Relaxed crystal structures

La2AlSe5 (P4/mmm), relaxed in r2SCAN+rVV10:
{"group": "P4/mmm", "cell": {"a": 4.342, "c": 10.588}, "sites": [["La", "2g", 0, 0, 0.302], ["Al", "1c", 0.5, 0.5, 0], ["Se", "1a", 0, 0, 0], ["Se", "2e", 0, 0.5, 0.5], ["Se", "2h", 0.5, 0.5, 0.22]]}

La2AlSe5 (Pmc21), relaxed in r2SCAN+rVV10:
{"group": "Pmc2_1", "cell": {"a": 10.404, "b": 6.72, "c": 5.948}, "sites": [["La", "4c", 0.3038, 0.2488, 0], ["Al", "2a", 0, 0.344, 0.4076], ["Se", "2a", 0, 0.3049, 0.0028], ["Se", "2b", 0.5, 0.0014, 0.7454], ["Se", "2b", 0.5, 0.4996, 0.2517], ["Se", "4c", 0.2079, 0.2298, 0.5001]]}

La2AlSe5 (Pm), no spin, relaxed in r2SCAN+rVV10:
{"group": "Pm", "cell": {"a": 6.696, "b": 10.401, "c": 12.009, "beta": 89.98}, "sites": [["La", "2c", 0.2488, 0.3023, 0], ["La", "2c", 0.7194, 0.3052, 0.2501], ["La", "2c", 0.2482, 0.3023, 0.5002], ["La", "2c", 0.7783, 0.3039, 0.75], ["Al", "1a", 0.3565, 0, 0.2027], ["Al", "1a", 0.662, 0, 0.4532], ["Al", "1a", 0.3468, 0, 0.7026], ["Al", "1a", 0.66, 0, 0.9529], ["Se", "1a", 0.3081, 0, 0.0024], ["Se", "1a", 0.7076, 0, 0.2522], ["Se", "1a", 0.3088, 0, 0.502], ["Se", "1a", 0.6979, 0, 0.752], ["Se", "2c", 0.244, 0.2085, 0.2499], ["Se", "2c", 0.7721, 0.208, 0.0002], ["Se", "2c", 0.2317, 0.2076, 0.7502], ["Se", "2c", 0.7725, 0.2085, 0.4995], ["Se", "1b", 0.0005, 0.5, 0.1454], ["Se", "1b", 0.002, 0.5, 0.3509], ["Se", "1b", -0.0068, 0.5, 0.6024], ["Se", "1b", -0.0015, 0.5, 0.8933], ["Se", "1b", 0.5028, 0.5, 0.1039], ["Se", "1b", 0.5024, 0.5, 0.3965], ["Se", "1b", 0.4963, 0.5, 0.6479], ["Se", "1b", 0.4983, 0.5, 0.8536]]}

La2AlSe5 (Cm), relaxed in r2SCAN+rVV10:
{"group": "Im", "cell": {"a": 7.505, "b": 19.498, "c": 11.852, "beta": 90.01}, "sites": [["La", "4b", 0.2488, 0.1542, 0], ["La", "4b", 0.8046, 0.1534, 0.2481], ["La", "4b", 0.2117, 0.1555, 0.5005], ["La", "4b", 0.8048, 0.1537, 0.7526], ["Al", "2a", 0.3404, 0, 0.212], ["Al", "2a", 0.6837, 0, 0.4621], ["Al", "2a", 0.3406, 0, 0.7113], ["Al", "2a", 0.6964, 0, 0.9613], ["Se", "2a", 0.3792, 0, 0.0082], ["Se", "2a", 0.6567, 0, 0.2586], ["Se", "2a", 0.3681, 0, 0.5078], ["Se", "2a", 0.6579, 0, 0.7578], ["Se", "4b", 0.1976, 0.104, 0.2504], ["Se", "4b", 0.8404, 0.1038, 0.0008], ["Se", "4b", 0.198, 0.104, 0.7517], ["Se", "4b", 0.832, 0.1029, 0.5017], ["Se", "4b", 0.0193, 0.266, 0.1083], ["Se", "4b", 0.0155, 0.264, 0.3601], ["Se", "4b", 0.0154, 0.2644, 0.6395], ["Se", "4b", 1.0193, 0.2664, 0.8911]]}

La2AlSe5 (P1), relaxed in r2SCAN+rVV10:
{"group": "P1", "cell": {"a": 10.803, "b": 10.796, "c": 12.474, "alpha": 89.86, "beta": 89.84, "gamma": 119.97}, "sites": [["La", "1a", 0.375, 0.23, 0.14], ["La", "1a", 0.753, 0.1288, 0.1398], ["La", "1a", 0.8554, 0.6106, 0.1481], ["La", "1a", 0.6341, 0.7579, 0.3817], ["La", "1a", 0.2206, 0.8516, 0.3816], ["La", "1a", 0.1383, 0.3649, 0.388], ["La", "1a", 0.3748, 0.2299, 0.6338], ["La", "1a", 0.7548, 0.1303, 0.6353], ["La", "1a", 0.8581, 0.6173, 0.6249], ["La", "1a", 0.6163, 0.7505, 0.8862], ["La", "1a", 0.2354, 0.8523, 0.887], ["La", "1a", 0.1319, 0.3693, 0.8824], ["Al", "1a", 0.664, 0.327, 0.4327], ["Al", "1a", 0.3277, 0.6556, 0.1789], ["Al", "1a", 0.996, 0.9916, 0.072], ["Al", "1a", 0.6643, 0.3278, 0.929], ["Al", "1a", 0.3303, 0.6601, 0.6747], ["Al", "1a", 0.9972, 1.0017, 0.5601], ["Se", "1a", 1.0106, 0.056, 0.3694], ["Se", "1a", -0.0047, -0.009, 0.8701], ["Se", "1a", 0.6599, 0.3198, 0.2444], ["Se", "1a", 0.6646, 0.3302, 0.7418], ["Se", "1a", 0.335, 0.6643, 0.4881], ["Se", "1a", 0.3271, 0.6552, 0.9901], ["Se", "1a", 0.087, 0.2352, 0.1178], ["Se", "1a", 0.7534, 0.84, 0.1223], ["Se", "1a", 0.1465, 0.8992, 0.1207], ["Se", "1a", 0.0889, 0.239, 0.6288], ["Se", "1a", 0.757, 0.8447, 0.6191], ["Se", "1a", 0.1436, 0.9049, 0.6164], ["Se", "1a", 0.8891, 0.7007, 0.3762], ["Se", "1a", 0.2902, 0.1622, 0.375], ["Se", "1a", 0.7886, 0.0804, 0.3821], ["Se", "1a", 0.8954, 0.7215, 0.8762], ["Se", "1a", 0.2697, 0.1624, 0.8787], ["Se", "1a", 0.8203, 0.0899, 0.8811], ["Se", "1a", 0.5141, 0.0924, 0.0007], ["Se", "1a", 0.8965, 0.4105, 0.0025], ["Se", "1a", 0.58, 0.476, 0.0035], ["Se", "1a", 0.5127, 0.0912, 0.5067], ["Se", "1a", 0.8974, 0.4054, 0.5058], ["Se", "1a", 0.5754, 0.475, 0.504], ["Se", "1a", 0.4705, 0.8884, 0.2473], ["Se", "1a", 0.0942, 0.5667, 0.2499], ["Se", "1a", 0.4164, 0.5107, 0.2496], ["Se", "1a", 0.4779, 0.8908, 0.752], ["Se", "1a", 0.0977, 0.5795, 0.7493], ["Se", "1a", 0.4131, 0.5106, 0.7506]]}

La2AlSe5 (P21/c), relaxed in r2SCAN+rVV10:
{"group": "P2_1/n", "cell": {"a": 11.55, "b": 8.12, "c": 8.47, "beta": 90.36}, "sites": [["La", "4e", 0.3276, 0.1078, 0.0001], ["La", "4e", 0.1701, 0.5812, 0.9999], ["Al", "4e", 0.0045, 1.0198, 0.1999], ["Se", "4e", 0.0031, 0.489, 0.2686], ["Se", "4e", 0.0628, 0.201, -0.0141], ["Se", "4e", 0.0393, 0.1396, 0.4652], ["Se", "4e", 0.198, 0.8722, 0.2368], ["Se", "4e", 0.7973, 0.1234, 0.2337]]}

La2AlSe5 (P1), relaxed in r2SCAN+rVV10:
{"group": "P1", "cell": {"a": 6.932, "b": 10.671, "c": 11.977, "alpha": 73.7, "beta": 90.06, "gamma": 89.12}, "sites": [["La", "1a", 0.255, 0.302, 0.9245], ["La", "1a", 0.7238, 0.294, 0.1767], ["La", "1a", 0.1853, 0.3003, 0.425], ["La", "1a", 0.7232, 0.2956, 0.676], ["La", "1a", 0.2075, 0.6889, 0.0777], ["La", "1a", 0.746, 0.6842, 0.329], ["La", "1a", 0.2076, 0.6906, 0.5772], ["La", "1a", 0.6764, 0.6824, 0.8295], ["Al", "1a", 0.3026, -0.0079, 0.2064], ["Al", "1a", 0.627, -0.0082, 0.4565], ["Al", "1a", 0.3184, -0.006, 0.7057], ["Al", "1a", 0.6157, -0.0088, 0.9567], ["Se", "1a", 0.2746, -0.0075, 0.0043], ["Se", "1a", 0.6441, -0.0113, 0.2553], ["Se", "1a", 0.287, -0.0036, 0.5036], ["Se", "1a", 0.658, -0.0087, 0.7553], ["Se", "1a", 0.1851, 0.2024, 0.1984], ["Se", "1a", 0.7167, 0.2035, 0.9493], ["Se", "1a", 0.1916, 0.2011, 0.7014], ["Se", "1a", 0.7511, 0.1987, 0.4502], ["Se", "1a", 0.1801, 0.7852, 0.3041], ["Se", "1a", 0.741, 0.7828, 0.0539], ["Se", "1a", 0.2153, 0.7818, 0.804], ["Se", "1a", 0.7465, 0.7828, 0.5559], ["Se", "1a", -0.0346, 0.4922, 0.9787], ["Se", "1a", -0.035, 0.4923, 0.2315], ["Se", "1a", -0.0337, 0.492, 0.5206], ["Se", "1a", -0.0341, 0.4923, 0.772], ["Se", "1a", 0.4656, 0.4925, 0.4803], ["Se", "1a", 0.4653, 0.4928, 0.7299], ["Se", "1a", 0.466, 0.4918, 0.0233], ["Se", "1a", 0.4656, 0.492, 0.273]]}

La2AlSe5 (P1), relaxed in r2SCAN+rVV10:
{"group": "P1", "cell": {"a": 8.659, "b": 4.606, "c": 10.922, "alpha": 76.74, "beta": 77.3, "gamma": 83.95}, "sites": [["La", "1a", 0.925, 0.85, 0.3], ["La", "1a", 0.4125, 0.7907, 0.3259], ["La", "1a", 0.0794, 0.1661, 0.6902], ["La", "1a", 0.5681, 0.1067, 0.7152], ["Al", "1a", 0.2424, 0.2967, 0.0073], ["Al", "1a", 0.7408, 0.2863, 0.0083], ["Se", "1a", 0.0103, 0.0077, -0.0003], ["Se", "1a", 0.5019, -0.0035, 1.016], ["Se", "1a", 0.1894, 0.3678, 0.2208], ["Se", "1a", 0.6958, 0.3777, 0.2167], ["Se", "1a", 0.301, 0.5864, 0.7951], ["Se", "1a", 0.7945, 0.5771, 0.7984], ["Se", "1a", 0.0993, 0.7641, 0.5085], ["Se", "1a", 0.3915, 0.1872, 0.5083], ["Se", "1a", 0.6445, 0.6851, 0.51], ["Se", "1a", 0.8486, 0.2641, 0.504]]}

La2AlSe5 (P21/m), relaxed in r2SCAN+rVV10:
{"group": "P2_1/m", "cell": {"a": 7.521, "b": 19.464, "c": 11.85, "beta": 90.02}, "sites": [["La", "4f", 0.9687, 0.4009, 0.8748], ["La", "4f", 0.5482, 0.4013, 0.124], ["La", "4f", 0.9528, 0.4078, 0.3767], ["La", "4f", 0.525, 0.4073, 0.6274], ["Al", "2e", 0.0787, 0.25, 0.0876], ["Al", "2e", 0.4204, 0.25, 0.3395], ["Al", "2e", 0.0701, 0.25, 0.5866], ["Al", "2e", 0.4286, 0.25, 0.8345], ["Se", "2e", 0.1137, 0.25, 0.8839], ["Se", "2e", 0.3924, 0.25, 0.135], ["Se", "2e", 0.1037, 0.25, 0.3832], ["Se", "2e", 0.3883, 0.25, 0.632], ["Se", "4f", 0.9326, 0.3533, 0.1259], ["Se", "4f", 0.571, 0.3537, 0.8762], ["Se", "4f", 0.9262, 0.3542, 0.6271], ["Se", "4f", 0.5674, 0.3539, 0.3765], ["Se", "4f", 0.7519, 0.5162, 0.9813], ["Se", "4f", 0.7513, 0.5144, 0.2364], ["Se", "4f", 0.7475, 0.5151, 0.5153], ["Se", "4f", 0.7505, 0.5168, 0.7632]]}

La2AlSe5 (C2/m), relaxed in r2SCAN+rVV10:
{"group": "C2/m", "cell": {"a": 13.937, "b": 19.405, "c": 7.559, "beta": 121.95}, "sites": [["La", "8j", 0.1241, 0.1538, 0.3475], ["La", "8j", 0.1272, 0.345, 0.8275], ["Al", "4i", 0.1709, 0, 0.8572], ["Al", "4i", 0.3306, 0, 0.6557], ["Se", "4g", 0, 0.2669, 0], ["Se", "4h", 0, 0.2359, 0.5], ["Se", "4i", 0.1259, 0, 0.4963], ["Se", "4i", 0.3752, 0, 0.0152], ["Se", "8j", 0.1247, 0.1041, 0.9508], ["Se", "8j", 0.1254, 0.3967, 0.4448], ["Se", "8j", 0.2295, 0.2669, 0.2323]]}
